Relaxed surfaces of GeSiBe3N4O (Imm2)

Miller indices refer to the conventional cell with roughly a = 2.9 Å, b = 2.9 Å, c = 19.9 Å. A slab's termination, or an adsorbate's site, needn't be the most stable one. Unless it was free, the lattice is the bulk crystal's, which may come from another functional.

A (101) slab (24 Be, 8 Ge, 32 N, 8 O and 8 Si atoms), relaxed in r2SCAN with the first 28 atoms held:
80
Lattice="5.7876 0 0 -1.4469 10.1003 0 0 0 25.3551" pbc="T T F"
Be 0 7.373 10.943
Be 2.894 7.373 10.943
N 1.447 8.345 11.083
N 4.341 8.345 11.083
Be 1.447 1.465 11.549
Be 4.341 1.465 11.549
N 0 2.461 11.694
N 2.894 2.461 11.694
Be 1.447 5.412 12.121
Be 4.341 5.412 12.121
O 0 6.29 12.248
O 2.894 6.29 12.248
Ge 1.447 9.259 12.678
Ge 4.341 9.259 12.678
N 1.447 0.28 12.84
N 4.341 0.28 12.84
Si 0 3.233 13.267
Si 2.894 3.233 13.267
N 1.447 4.213 13.409
N 4.341 4.213 13.409
Be 0 6.959 13.806
Be 2.894 6.959 13.806
N 1.447 7.93 13.947
N 4.341 7.93 13.947
Be 1.447 1.05 14.413
Be 4.341 1.05 14.413
N 0 2.046 14.557
N 2.894 2.046 14.557
N 5.383 2.291 6.455
Ge 3.069 9.564 6.614
N 4.747 1.454 7.186
Si -0.084 3.824 7.534
N 1.352 4.783 7.474
N 4.319 4.856 7.609
Si 2.837 4.134 7.753
N 1.544 8.726 8.086
N 4.28 8.707 8.096
Be 0.025 7.972 8.2
Be 2.891 7.826 8.385
Be 4.392 1.885 8.796
N 2.871 2.818 8.874
Be 1.428 1.99 9.035
N 0.017 2.843 8.977
Be 1.392 5.805 9.241
Be 4.37 5.779 9.185
O 2.878 6.602 9.338
O 0.002 6.7 9.271
Ge 1.469 9.635 9.722
Ge 4.327 9.641 9.736
N 1.452 0.634 9.899
N 4.34 0.662 9.944
Si -0.004 3.674 10.476
Si 2.902 3.667 10.468
N 1.449 4.649 10.52
N 4.341 4.649 10.518
Be 1.388 5.013 14.953
Be 4.399 5.012 14.954
O 0 5.85 14.967
O 2.894 5.851 15.002
Ge 1.453 8.809 15.643
Ge 4.335 8.81 15.643
N 0 9.907 15.721
N 2.893 9.928 15.704
Si 0.001 2.809 16.195
Si 2.893 2.815 16.191
N 1.445 3.829 16.262
N 4.343 3.828 16.263
Be 2.894 6.518 16.426
N 1.532 7.494 16.918
N 4.256 7.494 16.918
Be 1.448 0.888 17.075
Be 4.339 0.9 17.064
Be 0 6.811 17.144
N 0.001 1.556 17.304
N 2.893 1.563 17.302
Be 1.41 4.867 17.556
Be 4.378 4.866 17.556
O 2.894 5.513 17.828
O 0 5.446 17.926
Ge 2.894 7.571 18.412

A (100) slab (24 Be, 8 Ge, 32 N, 8 O and 8 Si atoms), relaxed in r2SCAN:
80
Lattice="2.8938 0 0 0 19.9923 0 0 0 24.0276" pbc="T T F"
N 1.447 4.784 6.638
N 1.447 1.147 6.874
N 1.447 8.623 6.921
Ge 0 0.122 7.028
N 1.447 13.032 7.009
Si 0 4.163 7.091
Be 0 7.991 7.103
Be 0 12.319 7.122
O 1.447 16.972 7.099
Be 0 16.306 7.25
Ge 1.447 9.923 8.151
N 0 11.042 8.298
Si 1.447 14.087 8.297
N 0 3.089 8.445
O 0 6.846 8.439
N 0 15.106 8.402
Be 1.447 17.891 8.418
N 0 18.887 8.386
Be 1.447 2.126 8.463
Be 1.447 6.196 8.608
N 1.447 8.832 9.789
Be 0 12.083 9.754
N 1.447 13.1 9.811
Be 0 16.083 9.84
Ge 0 0.002 9.898
N 1.447 1.134 9.859
Si 0 4.083 9.925
N 1.447 5.061 9.872
Be 0 7.92 9.882
O 1.447 17.018 9.868
Ge 1.447 9.985 11.196
N 0 11.109 11.248
Si 1.447 14.082 11.22
N 0 3.096 11.337
O 0 6.977 11.305
N 0 15.084 11.276
Be 1.447 17.882 11.296
N 0 18.866 11.322
Be 1.447 2.096 11.367
Be 1.447 6.102 11.353
Be 0 7.886 12.732
N 1.447 8.869 12.705
Be 0 12.093 12.661
N 1.447 13.092 12.691
Be 0 16.098 12.674
O 1.447 16.973 12.722
N 1.447 1.113 12.78
Si 0 4.086 12.808
N 1.447 5.088 12.752
Ge 0 19.981 12.831
Ge 1.447 9.998 14.13
Si 1.447 14.079 14.102
Be 1.447 17.917 14.146
N 0 3.104 14.217
Be 1.447 6.087 14.187
O 0 7.022 14.159
N 0 11.13 14.169
N 0 15.057 14.156
N 0 18.828 14.238
Be 1.447 2.086 14.273
Be 0 16.192 15.419
N 1.447 5.11 15.625
Be 0 7.894 15.61
N 1.447 8.89 15.642
Be 0 12.123 15.564
N 1.447 13.085 15.582
O 1.447 16.842 15.588
N 1.447 1.045 15.729
Si 0 4.091 15.73
Ge 0 19.919 15.876
Be 1.447 6.31 16.777
Be 1.447 2.322 16.906
O 0 6.976 16.929
Si 1.447 14.16 16.937
Be 1.447 17.987 16.924
N 0 3.035 17.018
Ge 1.447 10.118 16.999
N 0 18.62 17.107
N 0 11.143 17.154
N 0 14.781 17.389

A (101) slab (12 Be, 4 Ge, 16 N, 4 O and 4 Si atoms), relaxed in r2SCAN with the first 16 atoms held:
40
Lattice="2.8938 0 0 -1.4469 10.1003 0 0 0 24.9577" pbc="T T F"
Be 1.447 1.465 10.42
N 0 2.461 10.565
Be 1.447 5.412 10.992
O 0 6.29 11.119
Ge 1.447 9.259 11.549
N 1.447 0.28 11.711
Si 0 3.233 12.138
N 1.447 4.213 12.28
Be 0 6.959 12.678
N 1.447 7.93 12.818
Be 1.447 1.05 13.284
N 0 2.046 13.428
Be 1.447 4.997 13.856
O 0 5.876 13.983
Ge 1.447 8.845 14.412
N 0 9.966 14.575
N 1.447 8.58 7.09
Be 0 7.912 7.196
Be 1.447 2.058 7.794
N 0 2.78 7.777
O 0 6.601 8.27
Be 1.447 5.921 8.448
Ge 1.447 9.676 8.511
N 1.447 0.659 8.803
Si 0 3.626 9.215
N 1.447 4.629 9.439
Be 0 7.443 9.894
N 1.447 8.357 9.953
Si 0 2.823 14.972
N 1.447 3.778 15.15
Be 0 6.545 15.558
N 1.447 7.521 15.736
Be 1.447 0.656 16.125
N 0 1.617 16.276
Be 1.447 4.779 16.584
O 0 5.416 16.718
Ge 1.447 8.543 17.285
N 0 9.563 17.516
Si 0 2.51 17.76
N 1.447 3.06 18.295

A (1 1 10) slab (24 Be, 8 Ge, 32 N, 8 O and 8 Si atoms), relaxed in r2SCAN with the first 40 atoms held:
80
Lattice="4.0923 0 0 -0.0007 14.3036 0 0 0 24.1011" pbc="T T F"
Be 0 2.572 9.823
N 3.069 3.99 9.81
O 3.07 1.222 9.905
Ge 0 5.514 9.906
N 3.069 7.038 10.001
Be 0 8.459 9.992
N 3.069 9.894 9.997
Si 0 11.318 9.99
N 3.069 12.742 9.984
Be 0 14.174 9.985
N 1.023 2.526 11.24
Be 2.047 1.109 11.253
Ge 2.046 4.05 11.335
O 1.023 14.062 11.335
N 1.023 5.574 11.431
Be 2.046 6.996 11.422
N 1.023 8.431 11.427
Si 2.046 9.854 11.42
N 1.023 11.278 11.414
Be 2.046 12.71 11.415
N 3.07 1.063 12.67
Be 0 13.949 12.683
Ge 0 2.587 12.765
N 3.069 9.815 12.844
Be 0 11.246 12.845
O 3.069 12.598 12.765
N 3.07 4.11 12.861
Be 0 5.532 12.852
N 3.069 6.967 12.857
Si 0 8.391 12.85
Be 2.046 12.485 14.113
N 1.023 13.903 14.1
Ge 2.047 1.123 14.195
O 1.023 11.135 14.195
N 1.024 2.647 14.291
Be 2.047 4.069 14.282
N 1.023 5.504 14.287
Si 2.046 6.927 14.28
N 1.023 8.351 14.274
Be 2.046 9.783 14.275
N 3.158 6.926 6.931
N 3.028 10.042 7.026
N 3.134 1.385 7.12
O 3.175 4.109 7.167
Be 3.901 5.455 7.202
Ge 3.903 8.555 7.156
N 3.106 12.8 7.176
Be 3.895 11.364 7.308
Be 3.916 2.756 7.358
Si 3.88 14.275 7.368
Be 2.042 1.352 8.448
Be 2.051 4.031 8.355
N 1.045 5.461 8.36
Ge 2.051 6.99 8.422
O 1.044 2.693 8.457
N 1.051 8.524 8.514
Be 2.035 9.939 8.475
N 1.01 11.351 8.543
Si 2.039 12.759 8.53
N 1.062 14.203 8.522
Be 4.077 11.007 15.643
N 3.097 12.418 15.581
N 3.086 1.171 15.749
Si 4.088 5.49 15.738
N 3.071 6.899 15.713
Be 4.082 8.333 15.737
O 3.065 9.67 15.65
Ge 0.01 13.949 15.685
Be 0.006 2.581 15.805
N 3.115 4.045 15.756
Be 1.847 9.588 16.752
Si 1.837 3.977 16.907
Be 1.841 6.921 16.883
O 1.102 8.247 16.931
Ge 1.86 12.38 16.941
Be 1.88 1.16 16.966
N 1.071 5.47 17.093
N 0.98 10.901 17.066
N 1.102 2.55 17.153
N 1.113 13.998 17.177

A (011) slab (12 Be, 4 Ge, 16 N, 4 O and 4 Si atoms), relaxed in r2SCAN with the first 16 atoms held:
40
Lattice="2.8936 0 0 1.4468 10.1003 0 0 0 24.9079" pbc="T T F"
O 2.894 3.603 10.368
Be 1.447 2.727 10.495
N 1.447 9.613 10.96
Be 2.894 8.636 11.102
N 1.447 5.68 11.53
Be 2.894 4.689 11.673
N 1.447 1.963 12.068
Ge 2.894 0.841 12.23
N 2.894 7.847 12.678
Si 1.447 6.867 12.82
O 2.894 4.018 13.232
Be 1.447 3.142 13.359
N 1.447 10.027 13.824
Be 2.894 9.05 13.966
N 1.447 6.094 14.394
Be 2.894 5.103 14.537
N 2.894 7.034 6.759
Si 1.447 6.472 7.352
Be 2.894 8.668 7.48
O 2.894 3.21 7.703
Be 1.447 2.584 7.937
N 1.447 9.235 7.859
N 1.447 5.382 8.668
Be 2.894 4.374 8.808
Ge 2.894 0.333 9.228
N 1.447 1.484 9.195
N 2.894 7.434 9.929
Si 1.447 6.542 10.018
N 1.447 2.343 14.999
Ge 2.894 1.241 15.093
N 2.894 8.278 15.566
Si 1.447 7.246 15.753
O 2.894 4.347 16.087
Be 1.447 3.599 16.21
Be 2.894 9.508 16.616
N 2.894 0.277 16.81
Be 2.894 5.692 17.139
N 1.447 6.39 17.186
N 1.447 2.769 17.932
Ge 2.894 1.753 17.973

A (010) slab (24 Be, 8 Ge, 32 N, 8 O and 8 Si atoms), relaxed in r2SCAN:
80
Lattice="2.8936 0 0 0 19.9923 0 0 0 24.0283" pbc="T T F"
N 0 10.654 6.202
N 0 6.693 6.807
Ge 1.447 9.913 6.796
N 0 18.813 6.86
N 0 14.729 7.044
O 0 3.069 7.14
Be 1.447 14.108 7.146
Be 1.447 18.1 7.068
Si 1.447 5.964 7.189
Be 1.447 2.382 7.272
Ge 0 19.989 8.171
N 1.447 8.81 8.309
Si 0 15.885 8.252
N 1.447 16.866 8.339
N 1.447 1.157 8.375
Be 0 7.91 8.448
Be 0 3.9 8.521
N 1.447 4.913 8.512
O 1.447 12.904 8.457
Be 0 12.306 8.65
Be 1.447 17.921 9.736
Ge 1.447 9.976 9.827
N 0 11.086 9.788
N 0 14.912 9.846
N 0 18.903 9.773
Be 1.447 2.073 9.858
O 0 3.016 9.913
N 0 6.914 9.855
Be 1.447 13.986 9.902
Si 1.447 5.924 9.95
Si 0 15.94 11.224
Ge 0 19.984 11.215
N 1.447 1.128 11.308
Be 0 3.905 11.328
N 1.447 4.929 11.345
N 1.447 8.885 11.288
Be 0 12.108 11.328
O 1.447 12.986 11.283
N 1.447 16.921 11.271
Be 0 7.923 11.35
Be 1.447 2.112 12.701
O 0 2.99 12.746
N 0 11.124 12.721
Be 1.447 13.901 12.7
N 0 14.925 12.684
Be 1.447 17.92 12.678
N 0 18.881 12.74
Si 1.447 5.943 12.805
N 0 6.925 12.757
Ge 1.447 9.988 12.813
Be 0 3.99 14.127
O 1.447 13.013 14.115
Si 0 15.92 14.078
N 1.447 1.09 14.24
N 1.447 4.915 14.182
Be 0 12.069 14.17
N 1.447 16.91 14.174
Ge 0 19.972 14.201
Be 0 7.925 14.292
N 1.447 8.907 14.255
Be 1.447 2.31 15.378
Be 1.447 13.897 15.507
N 0 14.909 15.516
O 0 2.908 15.571
Be 1.447 17.906 15.58
N 0 6.87 15.689
N 0 11.153 15.654
N 0 18.806 15.72
Si 1.447 5.889 15.776
Ge 1.447 9.993 15.857
Be 0 12.378 16.756
Si 0 15.96 16.839
Be 0 4.111 16.882
O 1.447 13.065 16.888
N 1.447 4.733 16.984
Be 0 8.103 16.96
N 1.447 8.817 17.168
N 1.447 16.689 17.222
Ge 0 19.909 17.232
N 1.447 0.657 17.826
